Relaxed structures: Cu(001) on WO3(001) (monoclinic tungsten trioxide structure)

The metal film is strained to fit the substrate, and the learned potential PET-MAD placed it. DFT then relaxed the substrate's upper half and the film's two nearest planes, with the rest of the film rigid.

The substrate's slab alone (48 O and 16 W atoms), relaxed in r2SCAN+rVV10:
64
Lattice="7.2767 0 0 0 7.4324 0 0 0 33.9294" pbc="T T F"
O 5.544 0.292 5.5
O 2.495 3.862 5.516
O 0.443 0.199 7.166
W 5.81 0.164 7.158
O 0.349 3.53 7.195
W 2.249 3.606 7.164
O 2.436 1.771 7.266
O 6.014 5.604 7.262
O 5.695 1.956 7.661
O 1.993 5.554 7.687
O 4.001 7.247 7.718
O 4.058 3.915 7.767
W 5.916 3.893 7.898
W 2.147 7.356 7.901
O 1.942 3.378 9.484
O 6.154 7.291 9.467
O 1.895 0.189 9.588
O 6.216 4.09 9.584
W 5.929 0.155 11.164
O 4.07 0.284 11.188
O 6.212 1.935 11.239
W 2.243 3.537 11.184
O 4.108 3.466 11.165
O 2.493 5.518 11.187
O 2.046 1.812 11.741
O 5.605 5.664 11.728
W 2.287 7.246 11.736
W 5.888 3.876 11.767
O 0.48 4.001 11.773
O 0.415 7.172 11.783
O 5.633 3.509 13.427
O 2.609 7.055 13.41
O 5.634 0.377 13.523
O 2.61 3.924 13.506
W 5.958 0.188 15.197
O 0.552 0.26 15.15
O 2.639 1.768 15.204
O 0.488 3.431 15.16
W 2.36 3.556 15.167
O 6.197 5.62 15.189
O 5.752 1.914 15.747
W 6.005 3.897 15.747
O 2.032 5.497 15.695
O 4.174 7.148 15.744
O 4.136 3.966 15.768
W 2.316 7.276 15.769
O 2.029 3.341 17.349
O 6.351 7.241 17.345
O 6.305 4.06 17.448
O 2.091 0.141 17.466
W 6.101 0.081 19.031
W 2.331 3.537 19.035
O 4.246 0.188 19.218
O 6.256 1.882 19.237
O 4.19 3.521 19.162
O 2.552 5.477 19.276
O 2.234 1.829 19.67
O 0.621 3.906 19.738
O 5.811 5.665 19.672
W 5.997 3.833 19.767
O 0.527 7.236 19.767
W 2.439 7.266 19.776
O 5.75 3.564 21.413
O 2.704 7.142 21.435

The strained film alone (36 Cu atoms), relaxed in r2SCAN+rVV10:
36
Lattice="7.2767 0 0 0 7.4324 0 0 0 33.9294" pbc="T T F"
Cu 0.177 1.487 23.521
Cu 2.602 1.487 23.521
Cu 5.028 1.487 23.521
Cu 0.177 3.965 23.521
Cu 2.602 3.965 23.521
Cu 5.028 3.965 23.521
Cu 0.177 6.442 23.521
Cu 2.602 6.442 23.521
Cu 5.028 6.442 23.521
Cu 1.389 0.248 25.322
Cu 3.814 0.248 25.322
Cu 6.24 0.248 25.322
Cu 1.389 2.726 25.322
Cu 3.814 2.726 25.322
Cu 6.24 2.726 25.322
Cu 1.389 5.203 25.322
Cu 3.814 5.203 25.322
Cu 6.24 5.203 25.322
Cu 0.175 1.488 27.185
Cu 2.601 1.488 27.185
Cu 5.026 1.488 27.185
Cu 0.175 3.966 27.185
Cu 2.601 3.966 27.185
Cu 5.026 3.966 27.185
Cu 0.175 6.443 27.185
Cu 2.601 6.443 27.185
Cu 5.026 6.443 27.185
Cu 1.388 0.25 28.965
Cu 3.813 0.25 28.965
Cu 6.239 0.25 28.965
Cu 1.388 2.727 28.965
Cu 3.813 2.727 28.965
Cu 6.239 2.727 28.965
Cu 1.388 5.205 28.965
Cu 3.813 5.205 28.965
Cu 6.239 5.205 28.965
